Relaxed surfaces of CsSn7Se8S6 (R-3)

Miller indices refer to the conventional cell with roughly a = 10.0 Å, c = 25.0 Å. A slab's termination, or an adsorbate's site, needn't be the most stable one. Unless it was free, the lattice is the bulk crystal's, which may come from another functional.

A (0001) slab (4 Cs, 24 S, 32 Se and 28 Sn atoms), relaxed in r2SCAN+rVV10:
88
Lattice="9.9714 0 0 0 17.271 0 0 0 33.1337" pbc="T T F"
Cs 9.956 17.242 8.311
Se 0.01 5.744 10.709
Se 9.244 9.456 10.741
Se 4.977 14.395 10.748
Se 4.219 0.792 10.804
Se 7.153 3.244 10.778
Se 3.566 4.538 10.763
Se 2.164 11.912 10.768
Se 8.561 13.208 10.782
S 6.388 7.015 10.897
S 2.901 8.232 10.899
S 5.693 10.651 10.907
S 0.697 2 10.978
S 1.386 15.653 10.99
S 7.868 16.865 10.987
Sn 1.415 4.121 12.345
Sn 7.829 5.384 12.302
Sn 0.753 7.811 12.292
Sn 7.119 9.027 12.343
Sn 6.39 12.705 12.321
Sn 8.549 1.654 12.45
Sn 4.98 2.881 12.401
Sn 4.281 6.6 12.35
Sn 3.591 10.258 12.356
Sn 0.008 11.5 12.382
Sn 2.852 13.971 12.367
Sn 5.694 16.424 12.375
Sn 2.124 0.395 12.46
Sn 9.24 15.211 12.456
S 8.592 7.387 13.743
S 9.262 3.763 13.786
S 2.117 6.166 13.765
S 4.283 12.342 13.786
S 7.07 14.764 13.806
S 3.579 15.993 13.826
Se 6.393 1.181 14.012
Se 2.802 2.499 14.007
Se 5.74 4.97 13.962
Se 5.001 8.627 13.976
Se 1.444 9.818 13.957
Se 7.803 11.102 13.96
Se 0.749 13.571 14.007
Se 9.958 17.267 14.057
Cs 0.009 5.826 16.544
Cs 4.977 14.324 16.59
Se 2.184 0.379 19.126
Se 8.564 1.697 19.121
Se 4.999 2.882 19.076
Se 4.236 6.579 19.126
Se 7.154 9.048 19.174
Se 3.542 10.332 19.177
Se 9.956 11.522 19.157
Se 9.217 15.179 19.172
S 1.406 4.156 19.307
S 7.887 5.385 19.328
S 0.703 7.807 19.348
S 5.695 16.386 19.348
S 6.366 12.762 19.391
S 2.869 13.983 19.369
Sn 6.408 1.224 20.684
Sn 2.861 2.483 20.674
Sn 5.717 4.939 20.678
Sn 0.006 17.269 20.732
Sn 9.263 3.725 20.758
Sn 2.133 6.179 20.767
Sn 8.567 7.444 20.812
Sn 4.978 8.649 20.752
Sn 1.394 9.891 20.778
Sn 7.838 11.122 20.791
Sn 4.232 12.339 20.842
Sn 0.705 13.549 20.784
Sn 7.128 14.766 20.832
Sn 3.571 16.029 20.789
S 7.089 3.285 22.147
S 3.599 4.497 22.143
S 4.288 0.878 22.156
S 9.264 9.498 22.227
S 2.085 11.917 22.234
S 8.569 13.135 22.237
Se 0.767 2.087 22.33
Se 0.009 5.755 22.386
Se 6.396 6.941 22.352
Se 2.822 8.238 22.366
Se 5.713 10.694 22.393
Se 4.975 14.405 22.425
Se 1.42 15.611 22.371
Se 7.804 16.905 22.356
Cs 5.001 2.908 24.823

A (3-1-27) slab (5 Cs, 30 S, 40 Se and 35 Sn atoms), relaxed in r2SCAN+rVV10 with the first 44 atoms held:
110
Lattice="17.3831 0 0 2.6364 17.182 0 0 0 27.5536" pbc="T T F"
Se 17.226 3.077 11.507
Se 5.569 8.047 11.522
Se 11.221 12.91 11.512
Se 2.697 5.526 11.57
S 8.293 10.596 11.636
S 14.231 0.722 11.679
S 14.064 15.493 11.683
Sn 11.638 0.893 11.845
Sn 14.549 3.303 11.792
Sn 17.394 5.759 11.78
Sn 2.86 8.241 11.813
Sn 5.709 10.723 11.845
Sn 8.554 13.18 11.833
Sn 11.465 15.59 11.78
S 9.039 0.99 11.942
S 8.872 15.761 11.946
S 14.81 5.886 11.99
Se 11.882 3.573 12.113
Se 17.534 8.435 12.103
Se 3.022 10.957 12.055
Se 5.877 13.406 12.118
Cs 5.832 1.886 13.02
Se 17.164 0.198 13.927
Se 8.422 7.547 13.922
Se 14.149 12.518 13.937
Se 11.277 9.996 13.985
S 2.624 2.781 14.098
S 5.428 5.192 14.094
S 16.872 15.067 14.051
Sn 14.498 0.468 14.248
Sn 17.408 2.878 14.195
Sn 5.745 7.773 14.207
Sn 8.591 10.23 14.195
Sn 11.44 12.712 14.228
Sn 2.835 5.363 14.26
Sn 14.289 15.194 14.26
S 14.815 3.049 14.361
S 17.619 5.46 14.357
S 6.007 10.357 14.405
Se 11.821 0.694 14.533
Se 3.079 8.043 14.528
Se 8.731 12.906 14.518
Se 11.602 15.427 14.47
Cs 14.411 6.356 15.435
Se 14.887 8.754 8.872
S 3.264 13.51 8.885
Se 6.053 16.073 8.872
Se 9.066 3.857 9.014
Se 12.035 6.323 8.966
Se 2.638 8.511 8.973
Se 11.239 15.773 9.041
Se 14.394 3.53 9.097
Se 11.501 1.049 9.159
S 17.191 6.08 9.25
S 17.77 11.238 9.187
S 6.252 1.321 9.302
S 5.53 10.97 9.274
S 8.324 13.369 9.289
Sn 8.732 1.301 9.465
Sn 11.659 3.785 9.474
Sn 14.619 6.235 9.482
Sn 17.383 8.772 9.507
Sn 2.861 11.15 9.459
Sn 5.712 13.558 9.494
Sn 8.567 16.022 9.473
Cs 8.862 7.448 10.108
Cs 17.558 14.465 10.616
Se 17.011 12.009 16.232
Se 8.392 4.655 16.312
Se 2.442 14.442 16.258
Se 5.365 16.977 16.276
S 11.193 7.249 16.429
S 14.036 9.693 16.388
S 5.444 2.326 16.45
Sn 17.37 0.002 16.63
Sn 8.579 7.362 16.646
Sn 14.314 12.306 16.623
Sn 17.133 14.717 16.613
Sn 2.831 2.491 16.697
Sn 5.687 4.942 16.677
Sn 11.411 9.857 16.67
S 6.007 7.527 16.782
S 8.807 9.928 16.795
S 14.582 14.85 16.825
Se 14.675 0.184 16.947
Se 17.541 2.713 16.893
Se 3.018 5.171 16.942
Se 11.654 12.509 16.959
Cs 5.414 10.89 17.894
Sn 14.381 9.358 18.837
Sn 17.242 11.792 18.829
Sn 2.684 14.194 18.842
Sn 5.703 1.953 18.927
Sn 8.649 4.381 18.917
Sn 11.549 6.898 18.888
Sn 5.543 16.604 18.856
S 14.036 6.892 19.018
S 14.628 11.989 19.129
S 5.151 14.135 19.134
S 17.419 14.363 19.144
S 3.105 2.109 19.193
Se 8.781 7.133 19.292
Se 8.274 1.854 19.352
Se 11.223 4.396 19.404
Se 5.921 4.66 19.356
Se 16.892 9.285 19.435
Se 11.717 9.577 19.384
S 2.305 11.829 19.413
Se 2.905 16.839 19.4
Se 8.018 16.613 19.525

A (11-20) slab (3 Cs, 18 S, 24 Se and 21 Sn atoms), relaxed in r2SCAN+rVV10:
66
Lattice="10.1644 0 0 0.3823 14.2337 0 0 0 31.9759" pbc="T T F"
Se 4.861 6.48 7.72
S 2.221 9 8.848
Se 0.417 12.248 9.143
S 8.638 4.206 9.233
Sn 6.559 5.34 9.228
Sn 4.341 8.105 9.714
Se 7.601 0.655 10.188
Sn 2.269 10.988 10.402
S 6.882 7.397 10.52
Se 4.861 10.447 10.768
Cs 0.201 6.919 10.865
Se 5.383 3.849 10.978
Sn 10.246 13.973 11.043
Sn 7.943 2.897 11.446
S 3.573 6.848 11.705
Se 2.704 13.334 11.792
Se 0.295 2.144 12.152
Sn 5.921 6.072 12.527
S 1.358 9.955 12.488
S 8.253 5.089 12.957
Sn 3.826 9.146 13.23
Se 9.342 12.867 13.253
S 7.125 1.884 13.826
Se 6.409 8.31 13.871
Sn 1.684 12.126 13.926
Sn 9.466 1.02 14.507
Se 4.884 4.775 14.597
S 4.003 11.371 14.669
Sn 7.424 4.039 15.173
S 1.612 0.075 15.267
Se 2.742 7.892 15.433
Se 9.926 3.31 15.847
Cs 5.082 0 15.988
Sn 5.273 7.117 15.988
Se 0.621 10.923 16.129
Se 7.805 6.341 16.543
S 8.935 14.159 16.709
Sn 3.123 10.194 16.803
S 6.544 2.863 17.307
Se 5.662 9.459 17.379
Sn 1.08 13.214 17.469
Sn 8.863 2.107 18.05
Se 4.138 5.923 18.105
S 3.422 12.35 18.15
Se 1.204 1.367 18.723
Sn 6.721 5.087 18.746
S 2.293 9.144 19.019
Sn 4.626 8.162 19.449
S 9.188 4.279 19.488
Se 10.252 12.09 19.824
Se 7.842 0.9 20.184
S 6.974 7.386 20.271
Sn 2.603 11.336 20.53
Sn 0.3 0.261 20.933
Se 5.163 10.385 20.998
Cs 10.346 7.315 21.111
Se 5.685 3.786 21.208
S 3.665 6.837 21.456
Sn 8.278 3.245 21.574
Se 2.945 13.579 21.788
Sn 6.205 6.128 22.262
Sn 3.988 8.893 22.748
S 1.908 10.028 22.742
Se 10.129 1.985 22.833
S 8.326 5.234 23.128
Se 5.686 7.754 24.256

A (3-1-24) slab (4 Cs, 24 S, 32 Se and 28 Sn atoms), relaxed in r2SCAN+rVV10 with the first 44 atoms held:
88
Lattice="10.1644 0 0 -0.3823 24.5013 0 0 0 25.7366" pbc="T T F"
S 2.25 1.17 11.091
S 3.619 4.606 11.086
S 6.453 11.624 11.143
Se 4.905 8.227 11.224
Se 7.664 15.153 11.212
Se 9.053 18.713 11.155
Se 0.269 22.212 11.216
Sn 4.611 2.227 11.396
Cs 0.191 3.982 11.42
Sn 5.936 5.736 11.445
Sn 7.409 9.216 11.41
Sn 8.796 12.71 11.396
Sn 0 16.232 11.42
Sn 1.368 19.755 11.444
Sn 2.755 23.249 11.43
Se 9.895 10.253 11.624
Se 2.5 17.312 11.628
Se 5.259 24.238 11.617
S 8.296 6.793 11.749
Se 1.111 13.752 11.686
S 3.712 20.841 11.697
S 6.928 3.358 11.754
S 7.141 9.363 13.987
S 8.51 12.798 13.983
S 1.18 19.816 14.04
Se 4.162 2.405 14.051
Se 5.543 5.903 14.112
Se 9.796 16.42 14.12
Se 2.391 23.346 14.108
Sn 6.641 3.446 14.341
Sn 8.028 6.94 14.326
Sn 9.502 10.42 14.292
Cs 5.082 12.174 14.316
Sn 0.663 13.929 14.341
Sn 2.136 17.409 14.306
Sn 3.523 20.903 14.292
Sn 4.891 24.425 14.316
Se 7.774 1.003 14.525
Se 0.368 7.929 14.513
Se 4.622 18.445 14.521
S 8.985 4.532 14.593
S 3.023 14.986 14.646
Se 6.002 21.944 14.582
S 1.654 11.55 14.65
Se 6.011 13.88 7.572
S 8.903 20.744 7.628
Se 0.028 24.324 7.588
Se 3.128 6.815 7.664
Se 4.508 10.425 7.773
S 7.35 17.414 7.866
S 1.695 3.344 8.015
Sn 2.454 1.049 8.596
Sn 3.829 4.509 8.577
Sn 5.218 8.075 8.6
Sn 6.682 11.582 8.612
Sn 8.014 15.099 8.61
Se 0.383 16.072 8.618
Sn 9.448 18.533 8.575
Sn 0.674 22.014 8.62
Se 4.99 2.019 8.674
Se 7.796 9.076 8.734
Cs 5.467 20.261 8.725
Se 6.41 5.568 8.825
S 9.068 12.638 8.861
S 1.739 19.644 8.879
S 3.091 23.055 8.893
S 1.8 17.602 16.844
S 6.37 3.518 16.875
Se 9.028 10.588 16.912
S 3.152 21.014 16.857
Se 7.641 7.08 17.003
Cs 9.589 20.396 17.012
Se 4.891 0.084 17.119
Sn 7.424 1.057 17.126
Sn 8.755 4.574 17.125
Sn 0.055 8.082 17.137
Se 0.283 14.137 17.063
Sn 2.819 15.107 17.14
Sn 4.217 18.643 17.117
Sn 1.444 11.647 17.16
Sn 5.607 22.125 17.161
S 3.578 12.812 17.721
S 7.706 23.243 17.87
Se 0.766 5.731 17.964
Se 2.146 9.341 18.073
Se 4.863 16.334 18.149
S 6.152 19.913 18.108
Se 9.427 2.276 18.165

A (3-1-21) slab (4 Cs, 24 S, 32 Se and 28 Sn atoms), relaxed in r2SCAN+rVV10 with the first 36 atoms held:
88
Lattice="10.1644 0 0 -4.5088 21.9249 0 0 0 28.6281" pbc="T T F"
Se 2.773 8.667 12.126
S -1.272 15.066 12.131
S -3.329 18.138 12.125
S 7.141 2.508 12.189
Se 4.905 5.496 12.191
Se 0.652 11.774 12.179
Se 4.544 21.226 12.204
Sn 7.409 4.947 13.034
Sn 5.273 8.064 13.045
Sn 1.045 14.304 13.04
Sn -0.986 17.491 13.034
Sn 9.502 1.824 13.05
Sn 3.137 11.181 13.056
Sn -3.141 20.562 13.056
Se -0.269 4.355 13.911
Se 5.642 10.632 13.9
S 3.405 13.62 13.901
Se 1.494 16.827 13.887
S 1.654 1.063 13.959
Se 7.774 7.461 13.964
S -0.797 19.915 13.965
Cs 5.082 1.134 14.663
S 8.51 1.205 15.367
S 6.453 4.278 15.362
Se 4.162 7.365 15.44
S 2.25 10.572 15.426
Se 0.014 13.56 15.427
Se -2.118 16.731 15.363
Se 5.925 19.838 15.416
Sn 0.663 0.443 16.277
Sn 8.796 3.631 16.271
Sn 6.641 6.701 16.293
Sn 4.611 9.888 16.287
Sn 2.518 13.011 16.271
Sn 0.382 16.128 16.282
Sn -1.754 19.245 16.293
Se 6.079 4.131 8.375
S 2.021 10.438 8.438
Se -0.212 13.484 8.446
Se 5.77 19.693 8.472
Se 8.032 0.901 8.551
S 3.585 7.092 8.74
S -2.422 16.504 8.753
Sn 5.663 6.207 9.802
Sn 3.752 9.325 9.79
Sn -2.413 18.757 9.848
Sn 7.989 3.129 9.88
Sn 1.75 12.496 9.871
Sn -0.377 15.645 9.862
Sn 5.571 21.892 9.857
Cs -0.273 8.491 10.212
Se 6.316 8.76 10.309
Se 0.168 18.184 10.638
Se 0.405 2.554 10.659
S 8.286 5.559 10.724
S 4.125 11.83 10.745
S 2.066 14.953 10.765
Se -2.011 21.361 10.777
Cs 5.508 15.02 11.237
Se 3.011 15.555 17.039
Se 1.132 3.009 17.14
S 6.986 9.18 17.138
Se 5.088 12.452 17.054
Se 0.806 18.777 17.058
S -1.456 21.705 17.138
S -1.146 6.091 17.155
Cs 0.199 9.233 18.155
Se 7.682 2.874 18.563
S 3.666 9.327 18.58
S 1.653 12.41 18.581
S -2.593 18.606 18.591
Se 5.548 6.056 18.707
Se 5.259 21.645 18.653
Se -0.516 15.468 18.863
Sn 8.125 5.498 19.445
Sn 6.099 8.643 19.417
Sn 4.054 11.874 19.397
Sn 2.104 15.072 19.434
Sn -0.008 18.062 19.438
Sn -2.323 21.052 19.424
Sn 0.096 2.318 19.463
S 8.118 7.741 20.549
S 2.085 17.269 20.512
Se 2.099 1.351 20.782
Se -0.113 4.527 20.849
Se 5.941 10.79 20.842
S 3.813 13.941 20.757
Se -0.391 20.124 20.901

A (12-35) slab (4 Cs, 24 S, 32 Se and 28 Sn atoms), relaxed in r2SCAN+rVV10 with the first 29 atoms held:
88
Lattice="10.1644 0 0 4.8911 25.9245 0 0 0 28.25" pbc="T T F"
Sn 11.209 9.401 12.738
Sn 11.915 13.093 12.724
Sn 13.302 20.493 12.738
Sn 9.884 1.961 12.775
Sn 10.547 5.681 12.756
Sn 12.683 16.793 12.775
Sn 14.07 24.193 12.789
Se 8.046 6.191 13.73
Se 9.435 13.516 13.719
Se 10.178 17.264 13.665
Se 10.816 20.971 13.682
S 7.523 2.381 13.791
S 8.892 9.825 13.845
S 11.726 24.673 13.796
Cs 5.464 10.475 14.125
S 12.201 11.125 14.405
Se 1.494 7.435 14.531
Se 2.883 14.759 14.52
S 13.57 18.569 14.459
S 14.258 22.202 14.454
Se 0.751 3.686 14.585
Se 5.004 25.903 14.568
Sn 7.792 0.457 15.512
Sn 8.411 4.157 15.475
Sn 9.179 7.857 15.526
Sn 9.884 11.549 15.512
Sn 10.547 15.269 15.494
Sn 11.209 18.989 15.475
Sn 11.915 22.682 15.461
S 10.603 5.759 7.798
Se 1.216 1.72 8.081
S 2.497 9.132 8.122
Se 3.497 12.74 8.249
Cs 10.759 17.139 8.305
Se 5.093 20.105 8.296
Se 5.563 23.987 8.268
S 4.02 16.465 8.408
Sn 0.939 3.916 9.313
Sn 1.598 7.269 9.357
Sn 2.828 10.84 9.932
Sn 5.212 22.08 10.027
Sn 5.756 25.881 10.034
Sn 3.736 14.585 10.053
Sn 4.533 18.293 10.074
Se 2.887 5.245 10.41
Se 9.087 3.732 10.896
Se 9.859 8.001 10.893
Se 12.945 22.464 10.919
Cs 5.349 2.353 11.044
Se 10.691 11.51 10.961
S 11.665 15.142 11.022
S 12.398 18.7 11.023
S 8.777 0.201 11.115
S 3.3 9.069 11.604
S 1.959 1.44 11.69
S 4.037 12.645 11.705
Se 5.024 16.264 11.803
Se 6.363 23.706 11.797
Se 5.623 20.026 11.905
Se 5.31 0.919 16.342
Se 5.926 4.664 16.42
Se 9.448 23.166 16.409
S 6.89 8.324 16.518
S 8.942 19.512 16.465
S 7.627 11.928 16.609
S 12.284 20.722 17.126
S 8.71 2.226 17.192
S 9.442 5.835 17.186
Se 10.376 9.487 17.285
Se 11.189 13.017 17.337
Cs 5.55 18.742 17.343
Se 13.035 24.37 17.305
Se 11.946 17.197 17.351
Se 7.993 15.72 17.59
Sn 6.45 2.67 18.201
Sn 7.219 6.323 18.212
Sn 9.992 21.022 18.152
Sn 10.604 24.821 18.207
Sn 8.025 10.079 18.273
Sn 9.161 13.667 18.771
Sn 9.85 17.04 18.855
S 6.888 4.482 19.822
Se 5.887 0.821 19.935
Se 10.228 22.875 19.934
Se 7.382 8.225 19.968
S 8.3 11.837 20.056
Se 9.516 19.233 20.067
S 10.238 15.201 20.383

A (4-2-23) slab (5 Cs, 30 S, 40 Se and 35 Sn atoms), relaxed in r2SCAN+rVV10 with the first 45 atoms held:
110
Lattice="17.271 0 0 2.8785 17.4798 0 0 0 29.7799" pbc="T T F"
Sn 3.28 7.256 12.459
Se 9.442 14.299 12.549
Se 5.377 8.952 12.663
Sn 11.514 16.058 12.816
Se 14.773 5.684 12.969
Se 10.708 0.337 13.082
Sn 16.87 7.38 13.173
Se 5.757 14.475 13.287
S 1.616 8.987 13.464
Sn 7.805 16.222 13.517
S 11.114 6.075 13.598
Se 6.943 0.525 13.714
Sn 13.161 7.666 13.838
S 19.287 14.902 13.892
Cs 17.271 12.043 14.01
S 15.255 9.185 14.129
Sn 4.11 16.42 14.183
Se 7.449 6.082 14.307
S 3.279 0.532 14.422
Sn 9.466 7.865 14.503
S 15.655 15.1 14.557
Se 11.514 9.612 14.734
Sn 17.672 16.707 14.848
Se 3.685 6.27 14.938
Se 16.891 0.923 15.052
Sn 5.757 8.029 15.205
Se 11.894 15.135 15.358
Se 7.829 9.788 15.472
Sn 13.992 16.831 15.562
Se 17.271 6.446 15.676
S 13.13 0.958 15.853
Sn 2.048 8.193 15.906
S 8.235 15.526 15.988
Se 4.065 9.976 16.103
Sn 10.282 17.117 16.227
S 13.53 6.873 16.281
Cs 11.514 4.014 16.4
S 9.498 1.156 16.518
Sn 15.624 8.391 16.572
Se 4.571 15.533 16.696
S 17.672 9.983 16.811
S 9.898 7.071 16.946
Sn 6.588 17.315 16.893
Se 5.757 1.583 17.123
Sn 11.915 8.678 17.237
Se 6.15 5.188 7.41
S 10.066 7.553 8.502
S 2.492 4.854 8.595
Sn 8.014 6.387 8.666
S 10.382 13.881 8.693
Se 16.051 5.078 8.953
Sn 12.494 15.201 9.126
Sn 4.462 6.233 9.156
S 6.879 14.083 9.397
S 6.451 8.061 9.533
Cs 8.729 10.912 9.505
Sn 18.123 6.323 9.817
Se 2.827 8.212 9.897
Se 3.148 14.277 9.928
Se 12.354 4.921 10.004
Sn 8.949 15.209 10.148
Se 10.881 17.066 10.289
Sn 14.404 6.429 10.474
Se 16.471 8.339 10.726
Se 8.555 5.043 10.815
Sn 5.321 15.345 10.861
Sn 10.764 6.732 10.966
S 16.884 14.192 11
S 7.292 17.022 11.05
Se 12.756 8.533 11.252
Cs 2.852 2.62 11.502
S 4.951 5.438 11.469
Sn 18.872 15.573 11.524
Se 13.085 14.174 11.662
S 3.745 17.223 11.787
Sn 7.023 7.04 11.871
S 9.105 8.541 12.032
Sn 15.268 15.74 12.136
S 1.261 5.607 12.199
Se 14.458 0.148 12.279
Se 18.146 15.724 17.247
Se 14.063 10.454 17.433
Sn 17.277 0.122 17.524
Se 6.081 7.045 17.726
Se 2.047 1.664 17.775
Se 14.558 15.845 17.999
Sn 8.155 8.774 18.071
Sn 13.507 0.282 18.24
S 2.476 7.405 18.291
S 10.237 10.446 18.324
Sn 4.537 9.102 18.519
S 10.606 16.067 18.48
Cs 8.187 13.404 18.745
Sn 9.945 0.471 19.114
Se 15.661 1.362 19.122
Se 16.08 7.519 19.095
S 6.573 10.4 19.077
Sn 18.174 9.257 19.195
S 12.09 1.936 19.325
Sn 6.234 0.324 19.388
S 7.029 16.641 19.403
Se 12.521 7.785 19.835
Sn 14.555 9.668 19.872
Se 3.034 10.37 20.154
Se 8.756 7.473 20.322
Sn 11.112 9.805 20.55
Se 7.735 1.719 20.724
Se 16.689 10.782 20.707
Se 12.992 11.289 21.285
S 9.126 9.13 21.717

A (12-38) slab (5 Cs, 30 S, 40 Se and 35 Sn atoms), relaxed in r2SCAN+rVV10 with the first 56 atoms held:
110
Lattice="14.2388 0 0 0.2729 22.3821 0 0 0 29.6439" pbc="T T F"
Se 2.861 19.511 12.347
Se 10.828 6.756 12.398
Se 8.783 9.914 12.401
Se 6.8 13.181 12.356
Sn 10.503 2.111 12.678
Sn 8.55 5.346 12.744
Sn 6.508 8.492 12.69
Sn 2.574 14.922 12.744
Sn 0.546 18.11 12.717
Cs 7.665 18.11 12.717
Sn 12.756 21.298 12.69
Sn 4.554 11.727 12.755
Se 6.274 3.924 13.033
Se 4.229 7.081 13.036
Se 8.258 0.657 13.078
Se 12.469 16.709 13.087
S 2.365 10.404 13.194
S 0.411 13.543 13.19
S 10.604 19.94 13.235
S 11.71 0.647 14.462
S 7.664 7.043 14.507
S 5.71 10.183 14.503
Se 9.844 3.877 14.61
Se 14.056 19.929 14.619
Se 3.845 13.505 14.661
Se 1.8 16.663 14.664
Sn 3.52 8.86 14.942
Cs 0.409 2.477 14.98
Sn 7.529 2.477 14.98
Sn 5.5 5.664 14.953
Sn 1.567 12.095 15.007
Sn 13.763 15.241 14.953
Sn 11.81 18.475 15.018
Sn 9.83 21.671 15.007
Se 1.275 7.406 15.341
Se 13.53 10.673 15.296
Se 11.485 13.83 15.299
Se 5.213 1.076 15.35
S 3.348 4.307 15.498
S 9.621 17.153 15.457
S 7.666 20.292 15.454
S 4.727 7.395 16.725
S 0.681 13.792 16.77
S 12.965 16.931 16.766
Se 8.783 1.029 16.927
Se 6.8 4.296 16.882
Se 2.861 10.626 16.873
Se 11.101 20.254 16.924
Sn 0.546 9.225 17.243
Cs 7.665 9.225 17.243
Sn 12.756 12.413 17.216
Sn 10.776 15.609 17.205
Sn 6.781 21.989 17.217
Sn 4.554 2.842 17.282
Sn 2.574 6.037 17.27
Sn 8.823 18.843 17.27
Cs 7.794 4.82 7.985
Se 12.813 3.542 8.664
S 10.637 6.608 8.745
Se 8.978 9.953 8.698
Se 6.771 13.18 8.663
S 0.653 0.368 8.841
Se 5.043 16.523 8.81
S 2.71 19.514 8.776
Sn 13.394 1.635 10.351
Sn 11.446 4.9 10.413
Sn 9.477 8.071 10.409
Sn 7.443 11.327 10.356
Sn 5.398 14.514 10.441
Sn 3.392 17.742 10.377
Sn 1.431 20.884 10.373
Se 11.166 0.297 10.742
Se 5.233 9.956 10.771
Se 1.269 16.269 10.769
Se 13.458 19.536 10.756
S 9.315 3.627 10.885
S 7.369 6.775 10.868
S 3.327 13.192 10.927
S 0.386 0.269 12.241
S 12.694 3.375 12.233
Cs 11.87 11.708 12.175
S 4.691 16.281 12.277
Se 8.467 14.222 17.446
S 10.584 11.14 17.52
Se 6.544 17.455 17.466
Se 4.457 20.619 17.559
S 2.395 1.551 17.704
S 0.465 4.689 17.767
Se 12.324 7.635 18.138
S 5.769 1.329 19.044
S 11.964 14.139 18.998
S 7.957 20.548 19.042
Se 3.913 4.636 19.209
Se 1.995 7.774 19.234
Se 14.051 11.149 19.22
Se 10.046 17.336 19.175
Sn 9.915 12.729 19.342
Sn 7.818 15.944 19.434
Sn 3.685 0.044 19.541
Sn 5.855 19.238 19.479
Sn 1.68 3.302 19.571
Sn 14.056 6.509 19.85
Sn 12.203 9.496 19.981
Se 10.295 10.743 21.074
Se 8.449 13.991 21.062
Se 6.34 17.277 21.097
S 4.666 20.659 21.105
Se 2.179 1.332 21.191
S 0.227 4.528 21.181
S 13.195 8.018 21.622

A (01-12) slab (2 Cs, 12 S, 16 Se and 14 Sn atoms), relaxed in r2SCAN+rVV10 with the first 16 atoms held:
44
Lattice="9.9714 0 0 0 10.1644 0 0 0 30.8885" pbc="T T F"
Se 2.812 6.385 12.723
S 7.874 2.25 13.399
Sn 2.133 3.905 13.564
Se 6.402 5.642 13.804
S 1.395 1.562 14.4
Sn 5.705 3.137 14.53
Se 0 5.004 14.805
Se 4.986 0.652 15.307
Sn 9.252 2.518 15.582
S 3.59 4.094 15.712
Se 8.555 0.014 16.308
Sn 2.853 1.75 16.549
S 7.083 3.405 16.713
Se 2.173 9.435 17.389
Sn 6.4 1.045 17.575
Se 0.757 2.883 17.818
Se 8.224 5.227 8.622
S 1.214 7.609 8.751
S 9.607 8.957 8.96
Se 3.426 5.025 9.167
Sn 7.975 7.426 9.925
Se 7.134 3.985 10.286
Sn 1.435 5.863 10.556
Se 5.684 7.987 10.635
Sn 4.94 5.415 11.319
S 0.621 3.616 11.36
Cs 2.151 10.015 11.375
S 9.358 6.941 11.881
Se 4.272 2.829 12.263
Sn 8.527 4.58 12.612
S 5.607 8.834 18.437
Sn 0.006 0.369 18.615
S 4.274 2.012 18.718
Cs 5.176 5.393 18.888
Se 9.255 8.018 19.483
Sn 3.526 9.876 19.674
Se 7.799 1.392 19.899
Sn 6.993 9.044 20.482
S 2.921 7.534 20.605
Se 1.405 0.733 20.946
S 6.586 7.04 21.804
Sn 0.749 8.374 21.752
Se 5.026 0.142 21.879
Sn 4.396 7.832 22.795

A (01-12) slab (3 Cs, 18 S, 24 Se and 21 Sn atoms), relaxed in r2SCAN+rVV10 with the first 18 atoms held:
66
Lattice="9.9714 0 0 0 10.1644 0 0 0 38.0054" pbc="T T F"
Se 8.555 0.014 16.308
Sn 2.853 1.75 16.549
S 7.083 3.405 16.713
Se 2.173 9.435 17.389
Sn 6.4 1.045 17.575
Se 0.757 2.883 17.818
S 5.687 8.892 18.524
Sn 0 0.382 18.614
Cs 4.986 5.464 18.614
S 4.284 2.037 18.705
Se 9.214 8.046 19.411
Sn 3.572 9.884 19.654
Se 7.798 1.494 19.84
S 2.889 7.523 20.516
Sn 7.119 9.179 20.68
Se 1.416 0.751 20.921
S 6.381 6.835 21.517
Sn 0.719 8.411 21.647
Se 8.022 5.7 8.782
S 1.119 7.957 9.003
S 9.552 9.34 9.284
Se 3.422 5.485 9.411
Sn 7.928 7.798 10.236
Se 6.978 4.393 10.43
Sn 1.413 6.267 10.844
Se 5.677 8.365 11.086
Cs 2.364 0.195 11.341
S 0.544 3.975 11.33
Sn 4.873 5.81 11.566
Se 4.372 3.123 12.225
S 9.291 7.199 12.169
Sn 8.52 4.755 12.712
Se 2.821 6.851 12.955
S 7.87 2.347 13.381
Sn 2.126 4.042 13.68
Se 6.348 5.777 13.909
S 1.378 1.579 14.42
Sn 5.701 3.213 14.528
Se 9.861 5.065 14.986
Se 4.977 0.697 15.267
Sn 9.242 2.519 15.579
S 3.645 4.091 15.832
Se 4.985 0.1 21.943
Se 9.957 5.901 22.369
Sn 4.273 7.779 22.686
S 8.59 9.352 22.863
Se 3.586 5.238 23.37
Sn 7.843 7.006 23.645
S 2.11 8.637 23.842
Se 7.163 4.489 24.445
Sn 1.421 6.261 24.606
Se 5.736 8.09 24.94
S 0.632 3.879 25.478
Sn 5.003 5.568 25.68
S 9.285 7.213 25.801
Cs 0.183 0.439 25.981
Se 4.28 3.059 26.539
Sn 8.523 4.911 26.724
Se 2.817 6.592 26.938
Sn 2.012 4.085 27.526
S 7.917 2.576 27.665
Se 6.406 5.93 28.007
Sn 5.745 3.408 28.812
S 1.619 2.089 28.864
Se 0.049 5.347 28.93
Sn 9.398 2.877 29.853
